Relaxed structures from a DFT study of the reaction CH3* → CH2* + H* (decomposition of an adsorbed fragment; the group's H moves to a surface C atom that is two bonds from its site) at two neighbouring top atoms (C-CH3 and bare C) on otherwise H-covered 4H-SiC(000-1)

They can include metastable forms and reference structures, such as a clean host or a free molecule. Learned potentials proposed many of the starting structures, and made any amorphous part.

A slab (C49H25Si48, net moment 1 μB), relaxed in r2SCAN+rVV10 with the first 36 atoms held:
122
Lattice="10.6518 0 0 -5.3259 9.2247 0 0 0 25" pbc="T T F"
H 3.551 0 6
H 8.877 0 6
H 0.888 1.538 6
H 6.213 1.538 6
H -1.775 3.075 6
H 3.551 3.075 6
H 0.888 4.612 6
H 6.213 4.612 6
H -1.775 6.15 6
H 3.551 6.15 6
H -4.438 7.687 6
H 0.888 7.687 6
Si 3.551 0 7.49
Si 8.877 0 7.49
Si 0.888 1.538 7.49
Si 6.213 1.538 7.49
Si -1.775 3.075 7.49
Si 3.551 3.075 7.49
Si 0.888 4.612 7.49
Si 6.213 4.612 7.49
Si -1.775 6.15 7.49
Si 3.551 6.15 7.49
Si -4.438 7.687 7.49
Si 0.888 7.687 7.49
C 0 0 8.117
C 5.326 0 8.117
C 2.663 1.538 8.117
C 7.989 1.538 8.117
C 0 3.075 8.117
C 5.326 3.075 8.117
C -2.663 4.612 8.117
C 2.663 4.612 8.117
C 0 6.15 8.117
C 5.326 6.15 8.117
C -2.663 7.687 8.117
C 2.663 7.687 8.117
Si 0 0 10.007
Si 5.325 0 10.008
Si 2.663 1.537 10.008
Si 7.989 1.537 10.007
Si 0 3.075 10.007
Si 5.326 3.075 10.007
Si -2.663 4.612 10.007
Si 2.663 4.613 10.007
Si 0 6.149 10.007
Si 5.326 6.149 10.007
Si -2.663 7.688 10.008
Si 2.664 7.687 10.007
C 3.551 0 10.645
C 8.877 0 10.642
C 0.887 1.538 10.641
C 6.214 1.537 10.641
C -1.776 3.075 10.642
C 3.551 3.076 10.64
C 0.888 4.612 10.643
C 6.213 4.612 10.643
C -1.776 6.149 10.641
C 3.551 6.149 10.643
C -4.438 7.687 10.641
C 0.888 7.687 10.641
Si 3.55 0 12.533
Si 8.876 0 12.526
Si 0.885 1.539 12.525
Si 6.217 1.539 12.524
Si -1.776 3.075 12.525
Si 3.55 3.079 12.523
Si 0.888 4.613 12.527
Si 6.213 4.612 12.527
Si -1.776 6.147 12.524
Si 3.55 6.149 12.527
Si 0.891 7.686 12.524
Si 6.211 7.685 12.524
C 1.767 0 13.149
C 4.442 1.546 13.146
C -0.884 7.681 13.148
C 7.101 0 13.155
C -0.889 1.538 13.155
C 1.777 3.075 13.156
C 7.102 3.076 13.157
C -0.888 4.611 13.155
C 4.437 4.612 13.158
C 1.776 6.149 13.157
C -3.551 6.15 13.155
C 4.437 7.686 13.156
Si 7.1 0.001 15.046
Si -0.889 1.539 15.046
Si 4.443 1.554 15.047
Si 1.782 3.073 15.047
Si 7.103 3.076 15.049
Si -0.886 4.61 15.045
Si 4.435 4.609 15.049
Si 1.776 6.149 15.049
Si -3.551 6.15 15.046
Si 4.436 7.686 15.046
Si 1.761 0 15.054
Si -0.882 7.678 15.052
C 3.55 0.003 15.489
C 8.876 0 15.642
C 0.884 1.541 15.648
C 6.217 1.538 15.646
C -1.775 3.075 15.644
C 0.888 4.611 15.643
C 6.213 4.613 15.644
C -1.777 6.146 15.646
C 3.55 6.15 15.646
C 0.891 7.687 15.647
C 6.21 7.684 15.647
C 3.55 3.077 15.696
H 8.876 0.001 16.743
H 0.869 1.542 16.748
H 6.226 1.529 16.746
H -1.773 3.075 16.745
H 0.873 4.614 16.743
H 6.224 4.624 16.744
H -1.778 6.142 16.746
H 3.554 6.16 16.747
H 0.893 7.689 16.748
H 6.207 7.68 16.748
C 3.551 3.056 17.243
H 3.112 2.133 17.635
H 4.565 3.122 17.652
H 2.983 3.891 17.665
